Relaxed point defects in InBO3 (R-3c)

Each is one defect in a periodic cell, named by the atoms that it adds and removes. Nearby atoms may have rearranged, and its site needn't be the most stable one. Unless it was free, the lattice is the bulk crystal's, which may come from another functional.

One interstitial H atom (B16HIn16O48, charge +1), loosely relaxed in r2SCAN:
81
Lattice="-4.841 -8.3849 0 -9.6821 0 0 -4.841 -2.795 -10.3412" pbc="T T T"
In -14.517 -2.814 -10.334
O -16.204 -8.6 -9.09
O -8.942 -6.804 -9.057
O -11.015 -5.646 -9.085
B -9.638 -5.617 -9.083
O -8.975 -4.416 -9.073
B -16.852 -9.793 -9.031
O -13.454 -9.795 -9.03
B -12.078 -9.791 -9.027
O -11.393 -8.594 -9.037
O -13.804 -6.775 -9.032
B -14.503 -5.587 -9.03
O -6.197 -5.587 -9.029
O -13.813 -4.39 -9.022
O -11.359 -2.613 -9.033
O -6.538 -2.598 -9.014
O -8.565 -9.855 -8.829
In -14.498 -8.383 -7.752
In -12.027 -4.307 -7.807
In -7.285 -4.207 -7.751
In -9.72 -8.3 -7.725
H -13.254 -2.13 -7.602
O -13.218 -2.713 -6.694
O -15.24 -9.99 -6.467
O -10.424 -9.972 -6.464
O -7.955 -8.201 -6.461
O -15.571 -7.003 -6.456
B -7.266 -7.002 -6.461
O -7.964 -5.814 -6.468
O -10.388 -3.995 -6.463
B -9.701 -2.798 -6.465
O -8.325 -2.795 -6.461
B -4.963 -2.791 -6.466
O -12.802 -8.166 -6.426
B -12.123 -6.973 -6.429
O -10.745 -6.951 -6.439
O -12.815 -5.778 -6.449
O -5.566 -3.991 -6.396
In -7.221 -9.735 -5.121
In -9.673 -5.583 -5.138
In -4.857 -5.618 -5.14
In -7.296 -1.396 -5.137
O -11.053 -8.386 -3.873
B -9.677 -8.388 -3.89
O -8.978 -7.202 -3.881
O -11.416 -5.375 -3.865
O -6.574 -5.382 -3.866
B -12.097 -4.18 -3.904
O -8.636 -4.184 -3.873
B -7.259 -4.186 -3.869
O -3.792 -4.147 -3.949
O -11.397 -2.99 -3.913
O -6.575 -2.993 -3.873
O -4.154 -1.207 -3.922
B -14.511 -8.368 -3.839
O -6.205 -8.354 -3.844
O -13.817 -7.182 -3.842
O -8.999 -1.184 -3.85
In -12.076 -6.988 -2.564
In -7.255 -6.977 -2.562
In -9.669 -2.803 -2.577
In -4.839 -2.797 -2.594
O -7.93 -8.6 -1.299
O -10.351 -6.791 -1.292
B -9.668 -5.598 -1.292
O -8.292 -5.6 -1.288
B -4.82 -5.601 -1.267
O -10.351 -4.403 -1.296
O -5.507 -4.407 -1.303
O -7.941 -2.587 -1.277
O -3.093 -2.603 -1.314
O -10.71 -1.416 -1.285
B -7.246 -1.398 -1.274
O -5.869 -1.398 -1.294
B -2.405 -1.41 -1.3
O -12.77 -8.581 -1.245
O -5.517 -6.791 -1.243
O -13.125 -5.618 -1.244
In -9.645 -8.385 -0.017
In -12.06 -4.182 -0.015
In -7.254 -4.216 -0.027

One interstitial H atom (B16HIn16O48, charge -1), loosely relaxed in r2SCAN:
81
Lattice="-4.841 -8.3849 0 -9.6821 0 0 -4.841 -2.795 -10.3412" pbc="T T T"
In -19.356 -11.173 -10.337
In -16.943 -7.025 -10.336
In -9.713 -2.803 -10.337
O -13.483 -9.798 -9.084
B -12.107 -9.801 -9.081
O -11.408 -8.619 -9.124
O -13.863 -6.798 -9.123
O -8.999 -6.79 -9.084
B -14.537 -5.601 -9.08
O -11.059 -5.581 -9.12
B -9.686 -5.596 -9.08
O -13.847 -4.411 -9.086
B -16.951 -9.794 -9.016
O -8.647 -9.773 -9.021
O -16.243 -8.61 -9.025
O -6.233 -5.6 -9.044
O -8.997 -4.402 -9.048
O -11.438 -2.615 -9.022
O -6.576 -2.61 -9.045
In -14.472 -8.371 -7.752
In -9.745 -8.36 -7.754
In -12.113 -4.272 -7.752
In -7.271 -4.206 -7.745
O -12.741 -8.27 -6.553
O -10.698 -6.916 -6.556
O -12.892 -5.821 -6.556
O -15.209 -9.994 -6.478
O -7.969 -8.192 -6.474
B -7.267 -7.008 -6.463
O -7.944 -5.809 -6.46
O -5.546 -3.99 -6.46
O -13.152 -2.821 -6.479
B -9.694 -2.81 -6.466
O -8.318 -2.823 -6.465
B -4.845 -2.805 -6.464
O -10.362 -9.991 -6.445
O -15.573 -7.023 -6.446
O -10.394 -3.994 -6.446
B -12.11 -7.003 -6.145
In -12.127 -9.767 -5.187
In -14.496 -5.605 -5.19
In -9.708 -5.634 -5.187
In -12.108 -1.41 -5.216
H -12.109 -7.002 -4.951
O -6.27 -8.423 -3.872
O -9.019 -7.226 -3.866
O -6.572 -5.394 -3.905
O -8.646 -4.212 -3.905
B -7.268 -4.204 -3.909
O -3.777 -4.21 -3.864
O -11.423 -2.961 -3.876
O -6.586 -3.008 -3.907
O -9.01 -1.178 -3.864
O -4.114 -1.231 -3.874
B -14.577 -8.39 -3.835
B -9.671 -8.44 -3.833
B -12.081 -4.168 -3.835
O -11.034 -8.519 -3.735
O -13.962 -7.17 -3.741
O -11.331 -5.311 -3.739
In -12.108 -7.002 -2.62
In -7.267 -6.99 -2.598
In -9.682 -2.817 -2.599
In -4.859 -2.812 -2.598
O -12.782 -8.599 -1.283
O -7.964 -8.607 -1.294
O -10.391 -6.786 -1.283
O -5.556 -6.796 -1.271
O -13.157 -5.623 -1.288
B -9.695 -5.599 -1.297
O -8.317 -5.599 -1.327
B -4.85 -5.614 -1.297
O -10.368 -4.396 -1.273
O -5.54 -4.419 -1.326
O -7.95 -2.604 -1.322
O -3.112 -2.61 -1.292
O -10.731 -1.408 -1.295
B -7.26 -1.411 -1.296
O -5.883 -1.431 -1.271
B -2.427 -1.413 -1.295
In -7.267 -4.208 -0.02
